Relaxed structures from a DFT study of a neutral Ge atom on Si's site in H-covered Si(001)-2×1

They can include metastable forms and reference structures, such as a clean host or a free molecule. Learned potentials proposed many of the starting structures, and made any amorphous part.

A slab (GeH48Si223), relaxed in r2SCAN+rVV10 with the first 64 atoms held:
272
Lattice="15.3748 0 0 0 15.3748 0 0 0 32.5" pbc="T T F"
H 1.133 1.922 6
H 2.711 1.922 6
H 4.977 1.922 6
H 6.554 1.922 6
H 8.82 1.922 6
H 10.398 1.922 6
H 12.664 1.922 6
H 14.242 1.922 6
H 1.133 5.766 6
H 2.711 5.766 6
H 4.977 5.766 6
H 6.554 5.766 6
H 8.82 5.766 6
H 10.398 5.766 6
H 12.664 5.766 6
H 14.242 5.766 6
H 1.133 9.609 6
H 2.711 9.609 6
H 4.977 9.609 6
H 6.554 9.609 6
H 8.82 9.609 6
H 10.398 9.609 6
H 12.664 9.609 6
H 14.242 9.609 6
H 1.133 13.453 6
H 2.711 13.453 6
H 4.977 13.453 6
H 6.554 13.453 6
H 8.82 13.453 6
H 10.398 13.453 6
H 12.664 13.453 6
H 14.242 13.453 6
Si 0 1.922 6.968
Si 3.844 1.922 6.968
Si 7.687 1.922 6.968
Si 11.531 1.922 6.968
Si 0 5.766 6.968
Si 3.844 5.766 6.968
Si 7.687 5.766 6.968
Si 11.531 5.766 6.968
Si 0 9.609 6.968
Si 3.844 9.609 6.968
Si 7.687 9.609 6.968
Si 11.531 9.609 6.968
Si 0 13.453 6.968
Si 3.844 13.453 6.968
Si 7.687 13.453 6.968
Si 11.531 13.453 6.968
Si 0 0 8.327
Si 3.844 0 8.327
Si 7.687 0 8.327
Si 11.531 0 8.327
Si 0 3.844 8.327
Si 3.844 3.844 8.327
Si 7.687 3.844 8.327
Si 11.531 3.844 8.327
Si 0 7.687 8.327
Si 3.844 7.687 8.327
Si 7.687 7.687 8.327
Si 11.531 7.687 8.327
Si 0 11.531 8.327
Si 3.844 11.531 8.327
Si 7.687 11.531 8.327
Si 11.531 11.531 8.327
Si 1.922 0 9.681
Si 5.766 0 9.688
Si 9.609 0 9.681
Si 13.453 0 9.688
Si 1.922 3.844 9.681
Si 5.766 3.844 9.687
Si 9.609 3.844 9.681
Si 13.453 3.844 9.687
Si 1.922 7.687 9.681
Si 5.766 7.687 9.687
Si 9.609 7.687 9.681
Si 13.453 7.687 9.687
Si 1.922 11.531 9.681
Si 5.766 11.531 9.687
Si 9.609 11.531 9.681
Si 13.453 11.531 9.687
Si 1.922 1.922 11.037
Si 5.766 1.922 11.049
Si 9.609 1.922 11.037
Si 13.453 1.922 11.049
Si 1.922 5.766 11.037
Si 5.766 5.766 11.049
Si 9.609 5.766 11.037
Si 13.453 5.766 11.049
Si 1.922 9.609 11.037
Si 5.766 9.609 11.049
Si 9.609 9.609 11.037
Si 13.453 9.609 11.049
Si 1.922 13.453 11.037
Si 5.766 13.453 11.049
Si 9.609 13.453 11.037
Si 13.453 13.453 11.049
Si 0.007 1.922 12.401
Si 3.837 1.922 12.401
Si 7.695 1.922 12.401
Si 11.524 1.922 12.401
Si 0.007 5.765 12.401
Si 3.837 5.766 12.401
Si 7.695 5.765 12.401
Si 11.524 5.766 12.401
Si 0.007 9.609 12.401
Si 3.837 9.609 12.401
Si 7.695 9.609 12.401
Si 11.524 9.609 12.401
Si 0.007 13.452 12.401
Si 3.837 13.453 12.401
Si 7.694 13.453 12.401
Si 11.524 13.453 12.401
Si 0.011 0 13.76
Si 3.833 0 13.76
Si 7.699 0 13.76
Si 11.52 0 13.76
Si 0.011 3.844 13.76
Si 3.833 3.844 13.76
Si 7.699 3.844 13.76
Si 11.52 3.844 13.761
Si 0.011 7.687 13.76
Si 3.833 7.688 13.761
Si 7.699 7.687 13.76
Si 11.52 7.688 13.761
Si 0.011 11.53 13.761
Si 3.833 11.531 13.761
Si 7.699 11.531 13.761
Si 11.52 11.531 13.761
Si 1.922 0 15.141
Si 5.766 0 15.097
Si 9.609 0 15.142
Si 13.453 0 15.096
Si 1.922 3.844 15.142
Si 5.766 3.844 15.097
Si 9.609 3.844 15.143
Si 13.453 3.844 15.097
Si 1.922 7.687 15.142
Si 5.766 7.687 15.097
Si 9.609 7.687 15.143
Si 13.453 7.687 15.096
Si 1.922 11.531 15.142
Si 5.766 11.531 15.097
Si 9.609 11.531 15.143
Si 13.453 11.531 15.097
Si 5.766 1.922 16.446
Si 13.453 1.922 16.445
Si 5.766 5.766 16.447
Si 13.453 5.766 16.447
Si 5.766 9.609 16.447
Si 13.452 9.609 16.447
Si 5.766 13.453 16.446
Si 13.453 13.453 16.445
Si 1.922 1.922 16.51
Si 9.609 1.922 16.511
Si 1.922 5.766 16.511
Si 9.609 5.766 16.512
Si 1.922 9.609 16.511
Si 9.609 9.609 16.512
Si 1.922 13.453 16.51
Si 9.609 13.453 16.511
Si 3.878 1.922 17.836
Si 7.654 1.923 17.838
Si 11.566 1.922 17.837
Si 15.341 1.922 17.837
Si 3.878 5.766 17.838
Si 7.653 5.766 17.839
Si 11.565 5.766 17.839
Si 15.34 5.766 17.838
Si 3.878 9.609 17.838
Si 7.653 9.609 17.839
Si 11.565 9.608 17.839
Si 15.34 9.609 17.838
Si 3.878 13.453 17.836
Si 7.653 13.453 17.838
Si 11.566 13.453 17.837
Si 15.341 13.453 17.837
Si 3.892 0 19.196
Si 7.639 0 19.196
Si 11.581 0 19.195
Si 15.326 0 19.196
Si 3.892 3.843 19.196
Si 7.64 3.844 19.198
Si 11.581 3.843 19.196
Si 15.327 3.843 19.196
Si 3.893 7.687 19.198
Si 7.638 7.688 19.198
Si 11.578 7.687 19.2
Si 15.325 7.687 19.197
Si 3.892 11.532 19.195
Si 7.64 11.531 19.198
Si 11.58 11.532 19.196
Si 15.326 11.532 19.196
Si 1.922 0 20.454
Si 9.61 0 20.453
Si 1.922 3.844 20.454
Si 9.611 3.844 20.456
Si 1.922 7.687 20.455
Si 9.607 7.688 20.46
Si 1.922 11.531 20.454
Si 9.611 11.531 20.455
Si 5.765 0 20.652
Si 13.453 0 20.653
Si 5.765 3.842 20.652
Si 13.454 3.843 20.652
Si 5.766 7.687 20.656
Si 13.452 7.687 20.655
Si 5.765 11.533 20.652
Si 13.454 11.532 20.652
Si 1.922 1.922 21.775
Si 9.61 1.921 21.775
Si 1.921 5.765 21.776
Si 9.608 5.764 21.78
Si 1.921 9.61 21.776
Si 9.608 9.611 21.78
Si 1.922 13.453 21.775
Si 9.61 13.454 21.775
Si 5.765 1.921 22.049
Si 13.453 1.922 22.05
Si 13.453 5.763 22.049
Si 13.453 9.612 22.049
Si 5.765 13.454 22.05
Si 13.453 13.453 22.05
Si 5.763 5.763 22.05
Si 5.763 9.612 22.05
Si 0.113 1.922 23.278
Si 3.73 1.922 23.278
Si 7.801 1.916 23.276
Si 11.418 1.921 23.278
Si 7.797 5.743 23.276
Si 0.113 5.765 23.278
Si 3.729 5.765 23.279
Si 11.42 5.763 23.281
Si 0.113 9.61 23.278
Si 3.729 9.61 23.279
Si 7.797 9.631 23.276
Si 11.42 9.613 23.281
Si 0.113 13.453 23.278
Si 3.73 13.453 23.278
Si 7.801 13.458 23.276
Si 11.418 13.453 23.278
Si 0.719 0 24.499
Si 3.124 0 24.499
Si 8.407 0 24.499
Si 10.812 0 24.499
Si 0.718 3.843 24.499
Si 3.124 3.843 24.499
Si 8.405 3.832 24.501
Si 10.811 3.841 24.501
Si 0.718 7.688 24.498
Si 3.123 7.688 24.499
Ge 8.402 7.687 24.535
Si 10.845 7.688 24.506
Si 0.719 11.532 24.499
Si 3.124 11.532 24.499
Si 8.405 11.543 24.501
Si 10.811 11.534 24.501
H 0.181 0.001 25.892
H 3.662 0 25.892
H 7.866 -0.001 25.89
H 11.352 0 25.891
H 0.18 3.842 25.892
H 3.662 3.843 25.892
H 7.866 3.832 25.893
H 11.349 3.839 25.893
H 0.178 7.688 25.89
H 3.66 7.688 25.892
H 11.393 7.687 25.894
H 0.181 11.532 25.892
H 3.661 11.533 25.892
H 7.865 11.541 25.893
H 11.348 11.536 25.894
H 7.848 7.686 25.967

A slab (GeH48Si223), relaxed in r2SCAN+rVV10 with the first 64 atoms held:
272
Lattice="15.3748 0 0 0 15.3748 0 0 0 32.5" pbc="T T F"
H 1.133 1.922 6
H 2.711 1.922 6
H 4.977 1.922 6
H 6.554 1.922 6
H 8.82 1.922 6
H 10.398 1.922 6
H 12.664 1.922 6
H 14.242 1.922 6
H 1.133 5.766 6
H 2.711 5.766 6
H 4.977 5.766 6
H 6.554 5.766 6
H 8.82 5.766 6
H 10.398 5.766 6
H 12.664 5.766 6
H 14.242 5.766 6
H 1.133 9.609 6
H 2.711 9.609 6
H 4.977 9.609 6
H 6.554 9.609 6
H 8.82 9.609 6
H 10.398 9.609 6
H 12.664 9.609 6
H 14.242 9.609 6
H 1.133 13.453 6
H 2.711 13.453 6
H 4.977 13.453 6
H 6.554 13.453 6
H 8.82 13.453 6
H 10.398 13.453 6
H 12.664 13.453 6
H 14.242 13.453 6
Si 0 1.922 6.968
Si 3.844 1.922 6.968
Si 7.687 1.922 6.968
Si 11.531 1.922 6.968
Si 0 5.766 6.968
Si 3.844 5.766 6.968
Si 7.687 5.766 6.968
Si 11.531 5.766 6.968
Si 0 9.609 6.968
Si 3.844 9.609 6.968
Si 7.687 9.609 6.968
Si 11.531 9.609 6.968
Si 0 13.453 6.968
Si 3.844 13.453 6.968
Si 7.687 13.453 6.968
Si 11.531 13.453 6.968
Si 0 0 8.327
Si 3.844 0 8.327
Si 7.687 0 8.327
Si 11.531 0 8.327
Si 0 3.844 8.327
Si 3.844 3.844 8.327
Si 7.687 3.844 8.327
Si 11.531 3.844 8.327
Si 0 7.687 8.327
Si 3.844 7.687 8.327
Si 7.687 7.687 8.327
Si 11.531 7.687 8.327
Si 0 11.531 8.327
Si 3.844 11.531 8.327
Si 7.687 11.531 8.327
Si 11.531 11.531 8.327
Si 1.922 0 9.681
Si 5.766 0 9.688
Si 9.609 0 9.681
Si 13.453 0 9.687
Si 1.922 3.844 9.681
Si 5.766 3.844 9.687
Si 9.609 3.844 9.681
Si 13.453 3.844 9.688
Si 1.922 7.687 9.681
Si 5.766 7.687 9.687
Si 9.609 7.687 9.681
Si 13.453 7.687 9.688
Si 1.922 11.531 9.681
Si 5.766 11.531 9.688
Si 9.609 11.531 9.681
Si 13.453 11.531 9.687
Si 1.922 1.922 11.037
Si 5.766 1.922 11.049
Si 9.609 1.922 11.037
Si 13.453 1.922 11.049
Si 1.922 5.766 11.037
Si 5.766 5.766 11.049
Si 9.609 5.766 11.037
Si 13.453 5.766 11.049
Si 1.922 9.609 11.037
Si 5.766 9.609 11.049
Si 9.609 9.609 11.037
Si 13.453 9.609 11.049
Si 1.922 13.453 11.036
Si 5.766 13.453 11.049
Si 9.609 13.453 11.037
Si 13.452 13.453 11.048
Si 0.007 1.922 12.401
Si 3.837 1.922 12.401
Si 7.694 1.922 12.402
Si 11.524 1.922 12.402
Si 0.007 5.765 12.401
Si 3.837 5.766 12.401
Si 7.695 5.765 12.401
Si 11.524 5.766 12.401
Si 0.007 9.609 12.401
Si 3.837 9.609 12.401
Si 7.694 9.609 12.402
Si 11.524 9.609 12.402
Si 0.007 13.453 12.4
Si 3.837 13.453 12.402
Si 7.694 13.453 12.402
Si 11.524 13.453 12.401
Si 0.011 -0.001 13.76
Si 3.833 0.001 13.761
Si 7.698 0 13.761
Si 11.52 0 13.761
Si 0.011 3.844 13.76
Si 3.833 3.844 13.76
Si 7.698 3.844 13.761
Si 11.52 3.844 13.761
Si 0.011 7.687 13.76
Si 3.833 7.688 13.76
Si 7.698 7.687 13.761
Si 11.52 7.688 13.761
Si 0.011 11.531 13.76
Si 3.833 11.531 13.761
Si 7.698 11.531 13.76
Si 11.519 11.531 13.761
Si 1.922 0 15.142
Si 5.766 0 15.097
Si 9.609 0 15.143
Si 13.453 0 15.096
Si 1.922 3.844 15.142
Si 5.766 3.844 15.097
Si 9.609 3.844 15.143
Si 13.453 3.844 15.096
Si 1.922 7.687 15.142
Si 5.766 7.687 15.097
Si 9.609 7.687 15.143
Si 13.453 7.687 15.096
Si 1.922 11.532 15.141
Si 5.766 11.531 15.097
Si 9.609 11.531 15.143
Si 13.453 11.531 15.096
Si 5.766 1.922 16.447
Si 13.453 1.921 16.445
Si 5.766 5.766 16.447
Si 13.453 5.766 16.446
Si 5.766 9.609 16.447
Si 13.453 9.61 16.445
Si 5.766 13.453 16.447
Si 13.453 13.453 16.446
Si 1.921 1.921 16.51
Si 9.609 1.922 16.512
Si 1.922 5.766 16.511
Si 9.609 5.766 16.512
Si 1.921 9.61 16.51
Si 9.609 9.609 16.512
Si 1.923 13.453 16.511
Si 9.609 13.453 16.512
Si 3.877 1.921 17.836
Si 7.653 1.923 17.84
Si 11.566 1.922 17.836
Si 15.34 1.922 17.836
Si 3.878 5.766 17.838
Si 7.653 5.766 17.839
Si 11.565 5.765 17.838
Si 15.34 5.766 17.837
Si 3.877 9.611 17.836
Si 7.653 9.608 17.84
Si 11.566 9.61 17.836
Si 15.34 9.61 17.836
Si 3.879 13.453 17.839
Si 7.653 13.453 17.839
Si 11.566 13.453 17.837
Si 15.342 13.453 17.836
Si 3.894 0.001 19.198
Si 7.639 0.001 19.198
Si 11.581 0 19.196
Si 15.327 0 19.195
Si 3.89 3.842 19.195
Si 7.639 3.845 19.2
Si 11.58 3.842 19.196
Si 15.324 3.843 19.196
Si 3.89 7.689 19.195
Si 7.638 7.686 19.2
Si 11.58 7.689 19.196
Si 15.324 7.688 19.196
Si 3.894 11.531 19.198
Si 7.639 11.531 19.198
Si 11.581 11.531 19.196
Si 15.327 11.531 19.195
Si 1.923 0 20.454
Si 9.611 0.001 20.455
Si 1.92 3.843 20.453
Si 9.611 3.843 20.457
Si 1.92 7.688 20.453
Si 9.611 7.688 20.457
Si 1.923 11.531 20.454
Si 9.611 11.53 20.455
Si 5.767 0.001 20.656
Si 13.455 -0.001 20.651
Si 5.761 3.841 20.652
Si 13.452 3.844 20.654
Si 5.761 7.69 20.652
Si 13.452 7.687 20.654
Si 5.767 11.53 20.656
Si 13.455 11.532 20.651
Si 1.922 1.922 21.776
Si 9.612 1.922 21.779
Si 1.913 5.766 21.773
Si 9.622 5.766 21.774
Si 1.923 9.609 21.776
Si 9.612 9.609 21.779
Si 1.923 13.453 21.775
Si 9.611 13.453 21.775
Si 13.455 1.92 22.047
Si 5.736 5.766 22.038
Si 13.455 9.611 22.048
Si 13.455 13.453 22.048
Si 5.767 1.923 22.055
Si 13.451 5.766 22.052
Si 5.767 9.608 22.055
Si 5.767 13.453 22.051
Si 0.113 1.921 23.278
Si 3.73 1.922 23.28
Si 7.804 1.915 23.283
Si 11.424 1.919 23.278
Si 0.109 5.765 23.279
Si 3.716 5.766 23.278
Ge 7.782 5.765 23.307
Si 11.419 5.766 23.283
Si 0.113 9.611 23.277
Si 3.73 9.609 23.28
Si 7.804 9.616 23.283
Si 11.424 9.612 23.278
Si 0.114 13.453 23.277
Si 3.731 13.453 23.279
Si 7.803 13.453 23.277
Si 11.421 13.453 23.277
Si 0.719 0 24.499
Si 3.124 0 24.5
Si 0.714 3.843 24.499
Si 3.119 3.843 24.5
Si 8.423 3.81 24.529
Si 10.826 3.838 24.505
Si 0.714 7.688 24.499
Si 3.119 7.688 24.5
Si 8.423 7.72 24.529
Si 10.825 7.694 24.505
Si 0.719 11.532 24.499
Si 3.125 11.531 24.5
Si 8.411 11.537 24.5
Si 10.816 11.533 24.499
Si 8.411 15.369 24.5
Si 10.816 15.373 24.499
H 0.18 0 25.892
H 3.661 0 25.893
H 0.175 3.841 25.891
H 3.658 3.847 25.892
H 7.893 3.802 25.924
H 11.377 3.838 25.892
H 0.173 7.69 25.891
H 3.657 7.684 25.893
H 7.892 7.728 25.924
H 11.377 7.693 25.892
H 0.181 11.532 25.892
H 3.662 11.532 25.893
H 7.872 11.536 25.892
H 11.354 11.534 25.892
H 7.871 15.369 25.892
H 11.356 15.372 25.891

A slab (GeH48Si223), relaxed in r2SCAN+rVV10 with the first 64 atoms held:
272
Lattice="15.3748 0 0 0 15.3748 0 0 0 32.5" pbc="T T F"
H 1.133 1.922 6
H 2.711 1.922 6
H 4.977 1.922 6
H 6.554 1.922 6
H 8.82 1.922 6
H 10.398 1.922 6
H 12.664 1.922 6
H 14.242 1.922 6
H 1.133 5.766 6
H 2.711 5.766 6
H 4.977 5.766 6
H 6.554 5.766 6
H 8.82 5.766 6
H 10.398 5.766 6
H 12.664 5.766 6
H 14.242 5.766 6
H 1.133 9.609 6
H 2.711 9.609 6
H 4.977 9.609 6
H 6.554 9.609 6
H 8.82 9.609 6
H 10.398 9.609 6
H 12.664 9.609 6
H 14.242 9.609 6
H 1.133 13.453 6
H 2.711 13.453 6
H 4.977 13.453 6
H 6.554 13.453 6
H 8.82 13.453 6
H 10.398 13.453 6
H 12.664 13.453 6
H 14.242 13.453 6
Si 0 1.922 6.968
Si 3.844 1.922 6.968
Si 7.687 1.922 6.968
Si 11.531 1.922 6.968
Si 0 5.766 6.968
Si 3.844 5.766 6.968
Si 7.687 5.766 6.968
Si 11.531 5.766 6.968
Si 0 9.609 6.968
Si 3.844 9.609 6.968
Si 7.687 9.609 6.968
Si 11.531 9.609 6.968
Si 0 13.453 6.968
Si 3.844 13.453 6.968
Si 7.687 13.453 6.968
Si 11.531 13.453 6.968
Si 0 0 8.327
Si 3.844 0 8.327
Si 7.687 0 8.327
Si 11.531 0 8.327
Si 0 3.844 8.327
Si 3.844 3.844 8.327
Si 7.687 3.844 8.327
Si 11.531 3.844 8.327
Si 0 7.687 8.327
Si 3.844 7.687 8.327
Si 7.687 7.687 8.327
Si 11.531 7.687 8.327
Si 0 11.531 8.327
Si 3.844 11.531 8.327
Si 7.687 11.531 8.327
Si 11.531 11.531 8.327
Si 1.922 0 9.681
Si 5.766 0 9.687
Si 9.609 0 9.681
Si 13.453 0 9.687
Si 1.922 3.844 9.681
Si 5.766 3.844 9.687
Si 9.609 3.844 9.681
Si 13.453 3.844 9.688
Si 1.922 7.687 9.681
Si 5.766 7.687 9.687
Si 9.609 7.687 9.681
Si 13.453 7.687 9.687
Si 1.922 11.531 9.681
Si 5.766 11.531 9.687
Si 9.609 11.531 9.681
Si 13.453 11.531 9.687
Si 1.922 1.922 11.037
Si 5.766 1.922 11.049
Si 9.609 1.922 11.037
Si 13.453 1.922 11.049
Si 1.922 5.766 11.037
Si 5.766 5.766 11.049
Si 9.609 5.766 11.037
Si 13.453 5.766 11.049
Si 1.922 9.609 11.037
Si 5.766 9.609 11.049
Si 9.609 9.609 11.037
Si 13.453 9.609 11.049
Si 1.922 13.453 11.037
Si 5.766 13.453 11.048
Si 9.609 13.453 11.037
Si 13.453 13.453 11.048
Si 0.007 1.922 12.402
Si 3.837 1.922 12.401
Si 7.694 1.922 12.402
Si 11.524 1.922 12.402
Si 0.007 5.765 12.401
Si 3.837 5.766 12.401
Si 7.694 5.765 12.402
Si 11.524 5.766 12.401
Si 0.007 9.609 12.401
Si 3.837 9.609 12.401
Si 7.694 9.609 12.401
Si 11.524 9.609 12.402
Si 0.007 13.453 12.4
Si 3.837 13.453 12.401
Si 7.694 13.453 12.401
Si 11.525 13.453 12.401
Si 0.011 -0.001 13.76
Si 3.833 0 13.76
Si 7.698 0 13.76
Si 11.521 0 13.76
Si 0.011 3.844 13.761
Si 3.833 3.844 13.761
Si 7.698 3.844 13.761
Si 11.52 3.844 13.761
Si 0.011 7.687 13.761
Si 3.833 7.688 13.761
Si 7.698 7.687 13.761
Si 11.52 7.688 13.761
Si 0.01 11.531 13.76
Si 3.833 11.531 13.76
Si 7.698 11.531 13.76
Si 11.521 11.532 13.76
Si 1.921 -0.001 15.141
Si 5.766 0 15.097
Si 9.61 -0.001 15.141
Si 13.453 0 15.097
Si 1.922 3.844 15.143
Si 5.766 3.844 15.097
Si 9.609 3.844 15.143
Si 13.453 3.844 15.097
Si 1.922 7.687 15.143
Si 5.766 7.687 15.097
Si 9.609 7.687 15.143
Si 13.453 7.687 15.097
Si 1.921 11.532 15.141
Si 5.766 11.531 15.097
Si 9.61 11.532 15.141
Si 13.453 11.531 15.097
Si 5.766 1.922 16.447
Si 13.453 1.922 16.447
Si 5.766 5.766 16.447
Si 13.453 5.766 16.447
Si 5.766 9.609 16.447
Si 13.453 9.609 16.447
Si 5.766 13.453 16.447
Si 13.453 13.453 16.446
Si 1.921 1.92 16.509
Si 9.611 1.92 16.509
Si 1.923 5.766 16.512
Si 9.609 5.766 16.512
Si 1.921 9.611 16.509
Si 9.611 9.611 16.509
Si 1.923 13.453 16.511
Si 9.609 13.453 16.511
Si 3.876 1.92 17.836
Si 7.656 1.92 17.836
Si 11.565 1.922 17.838
Si 15.341 1.922 17.838
Si 3.879 5.765 17.839
Si 7.652 5.766 17.839
Si 11.565 5.766 17.838
Si 15.341 5.766 17.838
Si 3.876 9.611 17.835
Si 7.656 9.612 17.836
Si 11.565 9.609 17.838
Si 15.341 9.609 17.838
Si 3.878 13.453 17.839
Si 7.653 13.453 17.839
Si 11.565 13.453 17.837
Si 15.341 13.453 17.837
Si 3.893 0 19.198
Si 7.638 0 19.198
Si 11.579 0 19.196
Si 15.327 0 19.196
Si 3.89 3.84 19.195
Si 7.642 3.841 19.195
Si 11.579 3.844 19.198
Si 15.327 3.844 19.198
Si 3.89 7.691 19.195
Si 7.642 7.691 19.195
Si 11.579 7.687 19.198
Si 15.327 7.687 19.198
Si 3.893 11.531 19.198
Si 7.638 11.531 19.198
Si 11.579 11.531 19.196
Si 15.327 11.531 19.196
Si 1.922 0 20.455
Si 9.609 0 20.455
Si 1.922 3.845 20.458
Si 9.61 3.845 20.459
Si 1.922 7.687 20.458
Si 9.61 7.687 20.459
Si 1.922 11.531 20.455
Si 9.61 11.531 20.455
Si 5.766 3.819 20.641
Si 5.766 7.713 20.641
Si 13.453 -0.001 20.651
Si 13.453 3.844 20.653
Si 13.453 7.688 20.653
Si 5.766 11.533 20.657
Si 13.453 11.533 20.651
Si 5.766 15.373 20.657
Si 1.921 1.922 21.778
Si 9.611 1.922 21.778
Si 1.915 5.766 21.783
Si 9.616 5.766 21.783
Si 1.921 9.609 21.778
Si 9.611 9.61 21.778
Si 1.922 13.453 21.776
Si 9.609 13.453 21.777
Si 13.453 1.919 22.046
Si 13.453 9.612 22.046
Si 13.453 13.453 22.049
Si 5.766 1.917 22.056
Ge 5.766 5.766 22.066
Si 13.453 5.766 22.05
Si 5.766 9.614 22.056
Si 5.766 13.453 22.052
Si 0.11 1.919 23.277
Si 3.727 1.924 23.283
Si 7.804 1.923 23.283
Si 11.422 1.919 23.277
Si 0.106 5.765 23.283
Si 3.699 5.766 23.309
Si 7.833 5.765 23.309
Si 11.425 5.766 23.283
Si 0.11 9.612 23.277
Si 3.727 9.608 23.283
Si 7.804 9.607 23.283
Si 11.422 9.612 23.277
Si 0.113 13.453 23.278
Si 3.73 13.453 23.28
Si 7.801 13.453 23.28
Si 11.419 13.453 23.278
Si 0.717 -0.001 24.499
Si 3.123 0 24.5
Si 8.409 -0.001 24.501
Si 10.814 -0.001 24.499
Si 0.704 3.839 24.504
Si 3.108 3.836 24.516
Si 8.424 3.835 24.516
Si 10.828 3.839 24.504
Si 0.703 7.692 24.504
Si 3.108 7.696 24.516
Si 8.423 7.696 24.516
Si 10.828 7.692 24.504
Si 0.717 11.532 24.499
Si 3.123 11.532 24.5
Si 8.409 11.531 24.501
Si 10.814 11.532 24.499
H 0.178 0 25.892
H 3.659 -0.001 25.894
H 11.355 -0.001 25.891
H 0.156 3.835 25.893
H 3.643 3.827 25.91
H 7.889 3.826 25.91
H 11.375 3.836 25.893
H 0.154 7.695 25.892
H 3.641 7.704 25.91
H 7.888 7.702 25.91
H 11.375 7.695 25.893
H 0.179 11.532 25.892
H 3.659 11.533 25.894
H 7.871 11.531 25.894
H 11.352 11.532 25.892
H 7.87 15.373 25.893
